Relaxed point defects in SiMo3As3 (P63/m)

Each is one defect in a periodic cell, named by the atoms that it adds and removes. Nearby atoms may have rearranged, and its site needn't be the most stable one. Unless it was free, the lattice is the bulk crystal's, which may come from another functional.

One interstitial H atom (As18HMo18Si6), relaxed in r2SCAN+rVV10 with the lattice free:
43
Lattice="0 0 -9.7518 -9.773 -0.0062 0 -4.8811 8.4794 0" pbc="T T T"
As -7.832 2.367 -8.997
Mo -2.984 3.093 -8.951
As -3.11 0.519 -8.948
Mo -5.62 1.025 -8.95
Mo -6.087 4.292 -8.932
As -3.804 5.506 -8.944
Si -9.779 5.644 -8.94
Si -4.828 2.751 -7.321
As -10.858 2.928 -7.321
H -6.709 3.544 -7.321
Mo -8.57 4.135 -7.321
Mo -11.678 5.348 -7.321
As -6.888 6.089 -7.321
Mo -9.083 7.442 -7.321
As -11.582 7.929 -7.321
As -3.11 0.519 -5.693
Mo -5.62 1.025 -5.691
Mo -2.984 3.093 -5.69
Mo -6.087 4.292 -5.709
As -3.804 5.506 -5.697
Si -9.779 5.644 -5.701
As -7.832 2.367 -5.644
Si -4.891 2.802 -4.07
As -10.871 2.937 -4.06
Mo -8.594 4.137 -4.072
Mo -11.674 5.358 -4.073
As -6.888 6.035 -4.076
Mo -9.068 7.419 -4.074
As -11.566 7.926 -4.067
As -3.11 0.51 -2.445
Mo -5.611 1.029 -2.445
As -7.777 2.416 -2.445
Mo -3.006 3.085 -2.445
Mo -6.077 4.317 -2.445
As -3.799 5.511 -2.445
Si -9.784 5.645 -2.445
Si -4.891 2.802 -0.819
As -10.871 2.937 -0.83
Mo -8.594 4.137 -0.818
Mo -11.674 5.358 -0.817
As -6.888 6.035 -0.814
Mo -9.068 7.419 -0.816
As -11.566 7.926 -0.823
